Relaxed surfaces of Sc5Zr11B30HgBi (P3m1)

Miller indices refer to the conventional cell with roughly a = 3.2 Å, c = 61.0 Å. A slab's termination, or an adsorbate's site, needn't be the most stable one. Unless it was free, the lattice is the bulk crystal's, which may come from another functional.

A (01-14) slab (120 B, 4 Bi, 4 Hg, 20 Sc and 44 Zr atoms), relaxed in r2SCAN with the first 97 atoms held:
192
Lattice="3.1717 0 0 0 62.0849 0 0 0 28.815" pbc="T T F"
Sc 0 2.698 11.695
B 1.586 59.396 11.733
B 0 11.745 11.929
Zr 1.586 17.123 11.892
B 0 22.516 11.853
B 1.586 37.846 11.887
B 1.586 26.197 12.121
Zr 1.586 46.886 12.122
B 0 52.281 12.082
B 0 41.509 12.159
B 1.586 4.587 12.286
Zr 0 61.293 12.323
B 1.586 55.898 12.362
Sc 1.586 13.634 12.519
B 0 19.025 12.481
B 0 8.247 12.558
Bi 1.586 33.622 12.647
Sc 0 27.989 12.729
Sc 1.586 43.401 12.749
B 0 48.784 12.711
B 1.586 22.679 12.754
B 0 38.008 12.788
B 1.586 1.132 12.907
Zr 0 57.822 12.947
B 1.586 52.443 12.984
Zr 1.586 10.144 13.147
B 0 15.524 13.11
B 0 4.749 13.187
Hg 1.586 30.519 13.205
Zr 0 24.592 13.34
B 0 45.285 13.34
B 1.586 19.187 13.382
Zr 1.586 39.91 13.377
B 1.586 59.719 13.536
B 1.586 48.945 13.613
Sc 0 54.332 13.574
B 0 12.069 13.731
B 0 1.295 13.808
Zr 1.586 6.674 13.771
B 1.586 26.514 13.925
B 1.586 15.686 14.011
Zr 0 21.09 13.97
Zr 1.586 36.487 13.992
B 0 41.831 13.961
B 1.586 45.446 14.242
Zr 0 50.842 14.202
B 1.586 56.222 14.165
Sc 1.586 3.184 14.399
B 0 8.571 14.36
B 0 59.882 14.437
B 1.586 12.231 14.632
Zr 0 17.609 14.596
B 1.586 23.003 14.556
B 0 38.332 14.591
B 0 26.683 14.825
Zr 0 47.372 14.826
B 1.586 52.767 14.786
B 1.586 41.995 14.862
B 0 5.073 14.989
Zr 1.586 61.779 15.026
B 0 56.384 15.066
Sc 0 14.12 15.223
B 1.586 19.511 15.184
B 1.586 8.733 15.261
Sc 1.586 28.475 15.433
Bi 0 34.109 15.35
B 1.586 49.27 15.415
B 0 23.166 15.457
B 1.586 38.494 15.492
Sc 0 43.887 15.452
B 0 1.618 15.61
B 0 52.929 15.687
Zr 1.586 58.308 15.65
B 1.586 16.01 15.813
B 1.586 5.235 15.89
Zr 0 10.63 15.851
Hg 0 31.005 15.908
Zr 1.586 25.078 16.043
B 1.586 45.771 16.044
B 0 19.673 16.085
Zr 0 40.396 16.08
B 0 60.206 16.239
B 0 49.431 16.316
Sc 1.586 54.818 16.278
B 1.586 12.555 16.435
B 1.586 1.781 16.511
Zr 0 7.16 16.475
B 0 27 16.628
B 0 16.172 16.715
Zr 1.586 21.576 16.673
Zr 0 36.973 16.696
B 1.586 42.317 16.665
B 0 45.933 16.945
Zr 1.586 51.328 16.905
B 0 56.708 16.868
Sc 0 3.67 17.102
B 1.586 9.057 17.064
B 1.586 0.243 7.888
B 0 0.321 8.353
Zr 1.586 5.735 8.464
Zr 0 20.165 8.641
B 0 11.232 8.705
B 0 40.958 8.935
Sc 1.586 2.297 9.032
B 0 7.419 9.062
B 1.586 11.296 9.17
Zr 0 16.684 9.274
B 1.586 21.896 9.251
B 1.586 41.029 9.405
Zr 0 46.44 9.487
B 0 4.149 9.635
B 1.586 51.921 9.748
Zr 1.586 60.779 9.662
B 1.586 7.695 9.83
B 1.586 18.547 9.792
Sc 0 13.265 9.869
B 0 22.181 9.992
Sc 0 43.001 10.082
B 1.586 48.139 10.075
B 0 0.66 10.206
B 0 51.987 10.218
Zr 1.586 57.344 10.343
Zr 0 9.588 10.422
B 1.586 15.101 10.44
B 1.586 4.299 10.498
Zr 1.586 24.118 10.646
B 0 18.716 10.668
Zr 0 39.406 10.714
B 1.586 44.851 10.673
B 0 48.411 10.851
Sc 1.586 53.942 10.919
B 0 59.206 10.862
B 1.586 11.597 11.034
B 1.586 0.803 11.098
Zr 0 6.171 11.135
B 0 15.246 11.313
Zr 1.586 20.581 11.311
B 0 25.876 11.332
B 1.586 41.366 11.259
Zr 0 36.006 11.37
B 0 45.004 11.54
Zr 1.586 50.293 11.47
B 0 55.78 11.497
B 1.586 8.065 11.665
B 1.586 60.399 17.137
B 0 12.662 17.301
Zr 1.586 18.065 17.302
B 0 23.531 17.313
B 1.586 38.821 17.338
B 1.586 27.172 17.532
B 0 42.463 17.511
B 0 53.202 17.482
Zr 1.586 47.923 17.554
Zr 0 0.234 17.674
B 1.586 5.57 17.781
B 1.586 56.824 17.768
B 0 9.338 17.868
Sc 1.586 14.492 17.894
B 0 20.014 17.971
B 1.586 23.807 18.083
Sc 0 29.001 18.101
Sc 1.586 44.286 18.102
B 0 38.977 18.23
B 0 49.803 18.174
B 0 5.659 18.269
Bi 1.586 34.586 18.331
B 1.586 53.357 18.348
Zr 0 58.798 18.362
Zr 1.586 11.03 18.468
B 1.586 20.086 18.483
B 0 16.42 18.587
Hg 1.586 31.458 18.728
Zr 1.586 40.916 18.739
Zr 0 25.545 18.751
B 0 46.234 18.813
Sc 0 55.18 18.937
B 1.586 50.074 18.953
B 1.586 60.774 19.004
B 1.586 16.512 19.067
B 1.586 27.522 19.319
B 1.586 46.305 19.284
Zr 0 51.768 19.541
B 0 60.845 19.503
Zr 1.586 37.452 19.561
B 1.586 57.116 19.635
B 0 27.798 20.077
B 0 39.385 20.089
B 0 57.213 20.111
B 1.586 39.487 20.587
Sc 1.586 29.193 21.022
Bi 0 35.303 21.328
Hg 0 31.818 21.597

A (10-11) slab (120 B, 4 Bi, 4 Hg, 20 Sc and 44 Zr atoms), relaxed in r2SCAN with the first 102 atoms held:
192
Lattice="3.1717 0 0 1.5859 61.1666 0 0 0 29.3157" pbc="T T F"
B 3.172 43.169 11.715
Zr 3.172 5.047 11.835
B 1.586 24.575 11.796
B 3.172 46.72 11.875
Zr 3.172 8.569 11.993
B 3.172 50.27 12.034
Sc 3.172 12.112 12.152
B 3.172 53.776 12.192
Zr 3.172 15.653 12.311
B 1.586 36.07 12.313
B 3.172 57.327 12.352
Zr 3.172 19.186 12.47
B 1.586 39.624 12.472
B 3.172 60.877 12.511
Zr 3.172 22.741 12.63
B 1.586 43.127 12.63
B 1.586 3.216 12.669
B 1.586 6.767 12.828
Sc 3.172 26.189 12.785
B 1.586 46.678 12.79
B 1.586 50.228 12.949
B 1.586 10.318 12.988
B 1.586 13.825 13.146
B 1.586 53.735 13.107
Zr 3.172 34.321 13.151
B 1.586 17.378 13.305
Zr 3.172 37.796 13.307
B 1.586 57.286 13.266
B 1.586 60.836 13.426
B 1.586 20.922 13.465
Sc 3.172 41.339 13.466
B 3.172 3.175 13.584
B 1.586 24.486 13.625
Zr 3.172 44.876 13.625
B 3.172 6.726 13.743
Hg 1.586 28.551 13.808
Zr 3.172 48.398 13.783
B 3.172 10.277 13.903
Bi 1.586 31.701 13.949
Sc 3.172 51.941 13.943
B 3.172 13.783 14.06
B 1.586 35.988 14.142
Zr 3.172 55.483 14.102
B 3.172 17.337 14.22
B 1.586 39.54 14.302
Zr 3.172 59.006 14.26
Sc 1.586 1.382 14.419
B 3.172 20.882 14.379
B 3.172 24.452 14.54
B 1.586 43.046 14.459
Zr 1.586 4.923 14.579
B 1.586 46.597 14.619
Zr 1.586 8.446 14.737
B 1.586 50.147 14.778
Sc 1.586 11.989 14.896
B 1.586 53.653 14.936
Zr 1.586 15.53 15.055
B 3.172 35.947 15.057
B 1.586 57.203 15.096
Zr 1.586 19.063 15.214
B 3.172 39.501 15.216
B 1.586 60.753 15.255
B 3.172 3.093 15.413
Zr 1.586 22.618 15.374
B 3.172 43.004 15.374
Sc 1.586 26.065 15.529
B 3.172 46.555 15.534
B 3.172 6.644 15.573
B 3.172 10.194 15.732
B 3.172 50.105 15.693
B 3.172 13.701 15.89
Zr 1.586 34.197 15.895
B 3.172 53.612 15.851
B 3.172 17.254 16.049
B 3.172 57.163 16.01
Zr 1.586 37.672 16.051
B 3.172 20.799 16.209
Sc 1.586 41.216 16.21
B 3.172 60.713 16.17
B 1.586 3.052 16.328
B 3.172 24.363 16.369
Zr 1.586 44.753 16.369
B 1.586 6.603 16.487
Zr 1.586 48.275 16.527
B 1.586 10.153 16.647
Hg 3.172 28.428 16.552
Bi 3.172 31.578 16.693
Sc 1.586 51.817 16.687
B 1.586 13.66 16.804
Zr 1.586 55.36 16.846
B 3.172 35.865 16.886
B 1.586 17.214 16.964
B 3.172 39.417 17.046
Zr 1.586 58.882 17.004
B 1.586 20.758 17.124
Sc 3.172 1.258 17.163
B 3.172 42.922 17.203
Zr 3.172 4.8 17.323
B 1.586 24.328 17.284
B 3.172 46.474 17.363
Zr 3.172 8.323 17.481
B 3.172 50.023 17.523
B 1.586 10.534 7.892
B 1.586 21.093 8.315
B 3.172 10.506 8.352
B 1.586 24.817 8.533
B 3.172 21.044 8.816
B 3.172 24.789 9.02
B 1.586 39.777 9.202
Zr 1.586 8.58 9.277
Sc 1.586 12.289 9.465
B 1.586 46.771 9.462
Zr 1.586 15.752 9.667
B 3.172 39.749 9.68
B 1.586 50.432 9.662
Zr 1.586 19.231 9.757
Zr 1.586 22.867 9.862
B 3.172 46.734 9.967
Sc 1.586 26.444 10.122
B 3.172 6.967 10.176
B 3.172 10.428 10.241
B 3.172 50.416 10.152
B 1.586 60.988 10.154
B 3.172 13.979 10.448
Zr 1.586 34.56 10.41
Bi 3.172 32.012 10.524
B 3.172 17.458 10.588
Zr 1.586 37.884 10.601
B 3.172 60.959 10.629
B 3.172 21.006 10.701
Hg 3.172 28.896 10.798
Sc 1.586 41.515 10.774
B 3.172 24.651 10.891
Zr 1.586 44.944 10.928
B 1.586 6.806 10.954
Zr 1.586 48.511 11.028
B 1.586 10.376 11.144
B 1.586 13.926 11.329
Sc 1.586 52.143 11.256
B 3.172 36.114 11.439
B 1.586 17.431 11.477
Zr 1.586 55.591 11.456
Zr 1.586 59.093 11.55
B 1.586 20.978 11.605
B 3.172 39.674 11.561
Sc 3.172 1.567 11.722
Sc 3.172 11.783 17.58
B 3.172 53.509 17.687
Zr 3.172 15.422 17.813
B 1.586 35.812 17.813
Zr 3.172 18.988 17.922
B 1.586 39.375 17.909
B 3.172 57.106 17.862
Zr 3.172 22.502 18.021
B 3.172 60.639 17.97
B 1.586 42.877 18.111
B 1.586 3 18.171
Sc 3.172 25.904 18.295
B 1.586 46.467 18.254
B 1.586 6.567 18.361
B 1.586 49.942 18.393
B 1.586 53.45 18.589
B 1.586 13.515 18.688
Zr 3.172 34.01 18.741
Zr 3.172 37.581 18.749
B 1.586 57.08 18.768
B 1.586 60.609 18.845
B 1.586 17.195 18.869
Sc 3.172 41.036 18.9
B 3.172 2.951 19.075
B 3.172 6.405 19.14
Zr 3.172 44.673 19.076
B 3.172 13.502 19.179
Zr 3.172 48.165 19.172
B 3.172 17.154 19.381
Hg 1.586 28.274 19.439
Sc 3.172 51.597 19.373
Zr 3.172 55.248 19.603
B 1.586 35.775 19.707
Zr 3.172 58.841 19.699
Sc 1.586 1.092 19.846
Bi 1.586 31.51 19.891
Zr 1.586 4.799 20.04
B 1.586 42.805 19.994
B 3.172 35.754 20.211
B 3.172 42.779 20.47
B 1.586 53.331 20.472
B 1.586 57.043 20.665
B 3.172 2.873 20.965
B 3.172 53.318 20.96
B 3.172 57.003 21.165
B 1.586 2.843 21.424

A (01-11) slab (120 B, 4 Bi, 4 Hg, 20 Sc and 44 Zr atoms), relaxed in r2SCAN with the first 96 atoms held:
192
Lattice="3.1717 0 0 -1.5859 61.1666 0 0 0 28.9577" pbc="T T F"
B 1.586 7.261 11.795
Sc 0 26.682 11.838
B 1.586 47.173 11.834
B 1.586 3.71 11.955
Zr 0 23.234 11.993
B 1.586 43.621 11.994
B 1.586 0.204 12.112
Zr 0 19.679 12.153
B 1.586 40.116 12.151
Zr 0 16.147 12.312
B 1.586 36.564 12.311
B 0 57.82 12.272
B 0 54.27 12.431
Sc 0 12.605 12.471
Bi 1.586 32.277 12.504
Zr 0 9.063 12.631
Hg 1.586 29.127 12.645
B 0 50.763 12.589
B 0 47.213 12.749
Zr 0 5.54 12.789
B 1.586 25.062 12.828
Sc 0 1.998 12.948
B 0 43.662 12.908
B 1.586 21.498 12.988
B 1.586 17.953 13.147
B 0 40.158 13.066
Zr 1.586 59.622 13.107
B 0 36.605 13.226
B 1.586 14.4 13.307
Zr 1.586 56.1 13.266
Sc 1.586 52.557 13.425
B 1.586 10.893 13.465
B 1.586 7.343 13.624
Zr 1.586 49.015 13.584
B 0 25.11 13.742
Zr 1.586 45.493 13.742
B 1.586 3.792 13.784
B 1.586 0.286 13.942
B 0 21.54 13.903
Sc 1.586 41.956 13.902
B 0 17.995 14.062
Zr 1.586 38.412 14.061
B 0 57.902 14.101
B 0 14.441 14.222
Zr 1.586 34.937 14.217
B 0 54.352 14.261
B 0 10.934 14.379
B 0 50.846 14.418
B 0 7.384 14.539
Sc 1.586 26.806 14.583
B 0 47.296 14.578
B 0 3.833 14.699
Zr 1.586 23.358 14.738
B 0 43.745 14.738
B 0 0.327 14.856
Zr 1.586 19.803 14.897
B 0 40.239 14.895
B 1.586 57.944 15.016
Zr 1.586 16.27 15.056
B 0 36.687 15.055
Sc 1.586 12.729 15.215
Bi 0 32.4 15.248
B 1.586 54.393 15.175
B 1.586 50.886 15.333
Zr 1.586 9.186 15.375
Hg 0 29.25 15.389
Zr 1.586 5.664 15.533
B 1.586 47.336 15.493
B 0 25.185 15.572
Sc 1.586 2.122 15.692
B 0 21.621 15.732
B 1.586 43.785 15.652
B 1.586 40.282 15.81
B 0 18.077 15.891
Zr 0 59.746 15.851
B 1.586 36.728 15.97
Zr 0 56.223 16.01
B 0 14.524 16.051
B 0 11.017 16.209
Sc 0 52.681 16.169
Zr 0 49.138 16.328
B 0 7.466 16.368
B 0 3.915 16.528
B 1.586 25.233 16.486
Zr 0 45.616 16.487
B 1.586 21.663 16.647
Sc 0 42.079 16.646
B 0 0.409 16.686
B 1.586 18.118 16.806
Zr 0 38.536 16.805
B 1.586 58.026 16.845
B 1.586 14.565 16.966
Zr 0 35.061 16.961
B 1.586 54.475 17.005
B 1.586 11.058 17.124
B 1.586 50.969 17.162
B 1.586 21.294 7.839
B 0 21.306 8.332
B 1.586 10.677 8.373
B 1.586 0.062 8.849
B 0 10.688 8.846
B 0 0.076 9.323
Zr 1.586 23.201 9.268
B 0 50.632 9.321
Zr 1.586 19.548 9.437
Zr 1.586 16.014 9.666
Sc 1.586 12.556 9.778
B 0 40.02 9.791
B 1.586 50.645 9.798
Zr 1.586 8.903 9.924
Zr 1.586 5.407 10.146
Sc 1.586 1.939 10.249
B 0 21.392 10.22
B 0 24.828 10.188
B 1.586 40.027 10.27
B 0 17.805 10.416
Zr 0 59.464 10.403
B 0 14.32 10.605
Zr 0 55.967 10.623
B 0 10.776 10.723
Sc 0 52.503 10.725
B 0 7.187 10.906
Zr 0 48.868 10.878
B 1.586 24.986 10.973
B 0 3.705 11.077
B 1.586 21.426 11.131
Zr 0 45.359 11.098
B 0 0.17 11.204
Sc 0 41.887 11.198
B 1.586 17.857 11.305
Zr 0 38.256 11.354
B 1.586 57.747 11.383
B 1.586 14.344 11.49
B 1.586 10.805 11.627
Zr 0 34.807 11.554
B 1.586 54.266 11.554
B 1.586 50.735 11.681
B 1.586 7.538 17.283
Sc 0 26.966 17.3
B 1.586 47.445 17.343
B 1.586 3.924 17.437
B 1.586 0.448 17.54
Zr 0 23.52 17.467
B 1.586 43.851 17.487
Zr 0 19.973 17.598
B 1.586 40.353 17.606
Zr 0 16.409 17.812
B 1.586 36.807 17.841
B 0 58.099 17.759
Sc 0 12.774 17.905
B 0 54.485 17.913
B 0 51.008 18.017
Zr 0 9.363 18.069
Hg 1.586 29.32 18.236
B 0 47.499 18.248
Zr 0 5.798 18.283
B 1.586 25.328 18.298
Bi 1.586 32.476 18.27
Sc 0 2.156 18.377
B 0 43.87 18.392
B 0 40.389 18.481
Zr 1.586 59.925 18.541
B 1.586 18.27 18.706
B 0 36.843 18.747
Zr 1.586 56.36 18.761
B 1.586 14.593 18.855
Sc 1.586 52.717 18.854
Zr 1.586 49.324 19.025
B 0 25.501 19.093
B 1.586 7.665 19.185
B 0 18.275 19.215
Zr 1.586 45.75 19.241
B 1.586 3.972 19.326
B 0 14.622 19.346
Sc 1.586 42.102 19.324
Zr 1.586 38.699 19.501
B 0 7.67 19.69
B 0 58.231 19.659
B 0 4.005 19.815
B 0 54.533 19.803
Zr 1.586 35.157 19.866
B 0 47.625 20.144
Sc 1.586 26.766 20.208
B 1.586 58.236 20.164
B 0 43.917 20.28
B 1.586 54.566 20.292
B 0 37.005 20.64
B 1.586 47.627 20.647
B 1.586 43.951 20.768
Hg 0 29.297 21.12
B 1.586 37.042 21.147
Bi 0 32.789 21.326

A (10-10) slab (120 B, 4 Bi, 4 Hg, 20 Sc and 44 Zr atoms), relaxed in r2SCAN with the first 96 atoms held:
192
Lattice="3.1717 0 0 0 61.1049 0 0 0 26.9029" pbc="T T F"
B 1.586 -0.002 11.162
B 1.586 3.508 11.162
B 1.586 7.062 11.162
B 1.586 10.616 11.162
B 1.586 14.127 11.162
B 1.586 17.684 11.162
B 1.586 21.232 11.162
B 1.586 24.806 11.162
B 1.586 36.312 11.162
B 1.586 39.87 11.162
B 1.586 43.376 11.162
B 1.586 46.931 11.162
B 1.586 50.485 11.162
B 1.586 53.995 11.162
B 1.586 57.549 11.162
Sc 0 1.754 12.078
Zr 0 5.299 12.078
Zr 0 8.825 12.078
Sc 0 12.371 12.078
Zr 0 15.916 12.078
Zr 0 19.452 12.078
Zr 0 23.011 12.078
Sc 0 26.462 12.078
Zr 0 34.602 12.078
Zr 0 38.081 12.078
Sc 0 41.628 12.078
Zr 0 45.169 12.078
Zr 0 48.694 12.078
Sc 0 52.24 12.078
Zr 0 55.786 12.078
Zr 0 59.312 12.078
B 1.586 -0.002 12.994
B 1.586 3.508 12.994
B 1.586 7.062 12.994
B 1.586 10.616 12.994
B 1.586 14.127 12.994
B 1.586 17.683 12.994
B 1.586 21.231 12.994
B 1.586 24.799 12.994
Hg 1.586 28.868 12.994
Bi 1.586 32.021 12.994
B 1.586 36.313 12.994
B 1.586 39.868 12.994
B 1.586 43.377 12.994
B 1.586 46.932 12.994
B 1.586 50.485 12.994
B 1.586 53.995 12.994
B 1.586 57.549 12.994
B 0 -0.002 13.909
B 0 3.508 13.909
B 0 7.062 13.909
B 0 10.616 13.909
B 0 14.127 13.909
B 0 17.684 13.909
B 0 21.232 13.909
B 0 24.806 13.909
B 0 36.312 13.909
B 0 39.87 13.909
B 0 43.376 13.909
B 0 46.931 13.909
B 0 50.485 13.909
B 0 53.995 13.909
B 0 57.549 13.909
Sc 1.586 1.754 14.825
Zr 1.586 5.299 14.825
Zr 1.586 8.825 14.825
Sc 1.586 12.371 14.825
Zr 1.586 15.916 14.825
Zr 1.586 19.452 14.825
Zr 1.586 23.011 14.825
Sc 1.586 26.462 14.825
Zr 1.586 34.602 14.825
Zr 1.586 38.081 14.825
Sc 1.586 41.628 14.825
Zr 1.586 45.169 14.825
Zr 1.586 48.694 14.825
Sc 1.586 52.24 14.825
Zr 1.586 55.786 14.825
Zr 1.586 59.312 14.825
B 0 -0.002 15.74
B 0 3.508 15.74
B 0 7.062 15.74
B 0 10.616 15.74
B 0 14.127 15.74
B 0 17.683 15.74
B 0 21.231 15.74
B 0 24.799 15.74
Hg 0 28.868 15.74
Bi 0 32.021 15.74
B 0 36.313 15.74
B 0 39.868 15.74
B 0 43.377 15.74
B 0 46.932 15.74
B 0 50.485 15.74
B 0 53.995 15.74
B 0 57.549 15.74
B 1.586 7.001 7.839
B 1.586 21.183 7.848
B 1.586 -0.006 7.895
B 1.586 10.681 7.879
B 1.586 24.904 7.893
B 1.586 39.889 7.892
B 1.586 50.491 7.896
B 0 6.984 8.342
B 0 10.69 8.367
B 0 21.156 8.354
B 0 24.899 8.38
B 0 39.881 8.369
B 0 50.482 8.371
B 0 61.094 8.37
Zr 1.586 8.816 9.322
Zr 1.586 23.019 9.312
Zr 1.586 34.713 9.335
Sc 1.586 1.807 9.384
Zr 1.586 5.236 9.384
Sc 1.586 12.467 9.392
Zr 1.586 15.908 9.435
Zr 1.586 19.394 9.373
Sc 1.586 26.601 9.408
Zr 1.586 38.057 9.372
Sc 1.586 41.695 9.382
Zr 1.586 45.155 9.431
Zr 1.586 48.657 9.37
Sc 1.586 52.303 9.379
Zr 1.586 55.772 9.431
Zr 1.586 59.267 9.369
Bi 0 32.171 9.555
Hg 0 29.077 9.989
B 0 7.03 10.246
B 0 21.202 10.243
B 0 0.001 10.253
B 0 3.5 10.302
B 0 10.652 10.255
B 0 14.169 10.291
B 0 17.652 10.274
B 0 24.844 10.256
B 0 36.32 10.286
B 0 39.885 10.251
B 0 43.414 10.286
B 0 46.898 10.271
B 0 50.492 10.253
B 0 54.029 10.285
B 0 57.512 10.272
B 1.586 0.006 16.601
B 1.586 3.505 16.65
B 1.586 7.097 16.63
B 1.586 10.577 16.614
B 1.586 14.093 16.646
B 1.586 21.27 16.627
B 1.586 24.805 16.636
B 1.586 39.858 16.6
B 1.586 43.344 16.648
B 1.586 50.486 16.596
B 1.586 53.964 16.648
B 1.586 17.72 16.657
B 1.586 36.298 16.668
B 1.586 46.964 16.657
B 1.586 57.583 16.657
Sc 0 1.7 17.519
Zr 0 5.343 17.533
Zr 0 8.835 17.472
Sc 0 12.279 17.512
Zr 0 19.517 17.532
Zr 0 23.021 17.473
Zr 0 38.105 17.525
Sc 0 41.537 17.51
Zr 0 48.753 17.52
Sc 0 52.155 17.509
Zr 0 59.377 17.519
Zr 0 15.931 17.582
Sc 0 26.422 17.593
Zr 0 45.179 17.579
Zr 0 55.801 17.58
Zr 0 34.54 17.677
B 1.586 3.517 18.533
B 1.586 14.057 18.535
B 1.586 43.308 18.54
B 1.586 53.928 18.538
B 1.586 17.763 18.557
Hg 1.586 28.843 18.623
B 1.586 36.347 18.562
B 1.586 47.01 18.561
B 1.586 57.63 18.562
Bi 1.586 32.094 18.939
B 0 3.511 19.008
B 0 14.067 19.024
B 0 43.321 19.03
B 0 53.938 19.027
B 0 17.74 19.066
B 0 36.347 19.067
B 0 46.991 19.065
B 0 57.614 19.065

A (01-13) slab (120 B, 4 Bi, 4 Hg, 20 Sc and 44 Zr atoms), relaxed in r2SCAN with the first 102 atoms held:
192
Lattice="3.1717 0 0 -1.5859 61.658 0 0 0 29.1651" pbc="T T F"
B 1.586 47.856 11.72
Sc 0 12.994 11.802
B 0 40.734 11.757
Sc 0 53.24 11.918
B 1.586 18.381 12
B 0 25.562 11.955
B 1.586 4.088 12.08
B 1.586 58.624 12.116
B 0 37.211 12.232
B 1.586 44.333 12.196
Zr 0 9.48 12.276
B 0 22.021 12.433
Zr 0 49.726 12.392
B 1.586 0.61 12.549
B 1.586 14.856 12.475
Sc 1.586 27.326 12.641
B 1.586 55.102 12.591
Zr 0 5.986 12.748
B 1.586 40.858 12.664
Bi 0 32.958 12.806
B 1.586 11.378 12.944
B 0 18.504 12.907
Zr 0 46.232 12.863
B 0 58.746 13.024
Zr 1.586 23.906 13.103
B 1.586 37.333 13.14
B 1.586 51.623 13.06
Sc 0 2.472 13.221
Hg 0 29.833 13.227
Sc 0 42.723 13.337
B 1.586 7.855 13.419
B 0 14.979 13.383
B 1.586 48.102 13.535
B 0 55.224 13.499
Zr 1.586 20.379 13.578
Zr 1.586 60.616 13.695
B 0 25.8 13.771
Zr 0 39.208 13.811
B 1.586 4.333 13.894
B 0 11.5 13.852
B 1.586 44.579 14.01
B 0 51.745 13.968
Zr 1.586 16.875 14.051
B 0 22.264 14.248
Zr 1.586 57.121 14.167
B 0 7.978 14.327
Zr 0 35.76 14.276
B 1.586 0.854 14.363
B 0 48.224 14.443
Sc 1.586 13.362 14.525
B 1.586 41.101 14.479
Sc 1.586 53.607 14.641
B 0 18.748 14.722
B 1.586 25.929 14.678
B 0 4.455 14.802
B 0 58.991 14.838
B 0 44.7 14.918
Zr 1.586 9.847 14.999
B 1.586 37.578 14.954
Zr 1.586 50.093 15.114
B 0 15.224 15.197
B 1.586 22.388 15.155
B 0 0.977 15.271
B 0 55.469 15.313
Sc 0 27.693 15.364
B 0 41.225 15.386
Zr 1.586 6.353 15.47
Bi 1.586 33.325 15.528
B 1.586 18.871 15.629
Zr 1.586 46.599 15.586
B 0 11.745 15.667
B 1.586 59.113 15.746
Zr 0 24.273 15.825
B 0 51.99 15.782
Sc 1.586 2.839 15.944
Hg 1.586 30.2 15.949
B 0 37.7 15.862
B 0 8.223 16.142
B 1.586 15.346 16.105
Sc 1.586 43.09 16.059
B 1.586 55.591 16.221
Zr 0 20.746 16.3
B 0 48.469 16.257
Zr 0 60.983 16.418
B 1.586 26.167 16.493
Zr 1.586 39.575 16.533
B 0 4.7 16.617
B 1.586 11.867 16.574
B 0 44.946 16.732
B 1.586 52.112 16.69
Zr 0 17.242 16.773
Zr 0 57.488 16.889
B 1.586 8.345 17.049
B 1.586 22.632 16.97
Zr 1.586 36.127 16.998
B 0 1.222 17.086
Sc 0 13.729 17.247
B 0 41.468 17.201
B 1.586 48.591 17.165
B 1.586 19.115 17.444
B 0 26.296 17.4
Sc 0 53.974 17.363
B 1.586 10.718 7.896
Zr 1.586 19.698 8.213
B 0 10.77 8.364
Zr 1.586 16.184 8.699
B 0 21.399 8.897
Sc 1.586 12.723 9.122
B 1.586 0.243 9.282
B 0 18.029 9.291
B 1.586 40.438 9.416
Zr 1.586 9.082 9.596
B 1.586 21.65 9.65
B 0 58.254 9.736
B 0 0.317 9.766
B 0 14.557 9.79
B 0 40.489 9.889
Zr 1.586 5.619 10.123
B 0 11.024 10.224
B 1.586 18.16 10.173
Zr 1.586 45.942 10.232
B 1.586 58.305 10.237
Zr 0 23.556 10.388
Sc 1.586 2.211 10.544
Sc 1.586 42.433 10.647
B 0 7.457 10.724
B 1.586 14.66 10.669
B 0 51.303 10.665
Zr 0 19.992 10.898
B 0 47.612 10.905
Zr 0 60.249 10.964
B 1.586 11.13 11.121
Zr 1.586 38.815 11.128
B 0 4.014 11.21
B 1.586 25.278 11.153
B 1.586 51.371 11.157
Zr 0 16.537 11.338
B 0 44.258 11.321
B 1.586 21.909 11.516
Zr 0 56.705 11.5
B 0 0.53 11.644
B 1.586 7.59 11.604
Zr 1.586 35.395 11.634
B 1.586 4.781 17.521
B 1.586 45.058 17.634
B 1.586 59.379 17.561
Zr 0 10.264 17.666
B 0 37.946 17.72
B 0 22.889 17.781
Zr 0 50.476 17.771
B 1.586 1.297 17.955
B 1.586 15.576 18.002
B 0 19.183 18.015
B 1.586 55.843 18.042
Sc 1.586 28.091 18.059
B 1.586 41.576 18.053
Zr 0 6.719 18.201
Zr 0 47.032 18.333
B 0 59.513 18.441
B 0 15.671 18.5
Zr 1.586 24.591 18.535
Bi 0 33.666 18.527
B 1.586 52.32 18.488
Sc 0 3.099 18.621
B 1.586 38.062 18.619
Sc 0 43.372 18.723
Hg 0 30.52 18.787
B 1.586 8.664 18.928
B 0 55.944 18.94
B 1.586 48.898 19.009
Zr 1.586 61.351 19.042
B 0 26.547 19.201
Zr 0 39.977 19.212
B 1.586 4.993 19.399
B 0 8.714 19.429
B 0 52.432 19.357
B 1.586 45.288 19.517
Zr 1.586 57.886 19.567
B 0 49.14 19.788
B 0 5.067 19.882
Zr 0 36.48 19.881
B 1.586 26.785 19.971
B 0 45.338 19.99
Sc 1.586 54.259 20.042
B 1.586 38.388 20.493
Zr 1.586 50.796 20.458
B 0 56.203 20.805
Sc 0 28.134 20.981
B 0 38.468 20.995
B 1.586 56.261 21.273
Bi 1.586 34.25 21.547
Hg 1.586 30.737 21.659
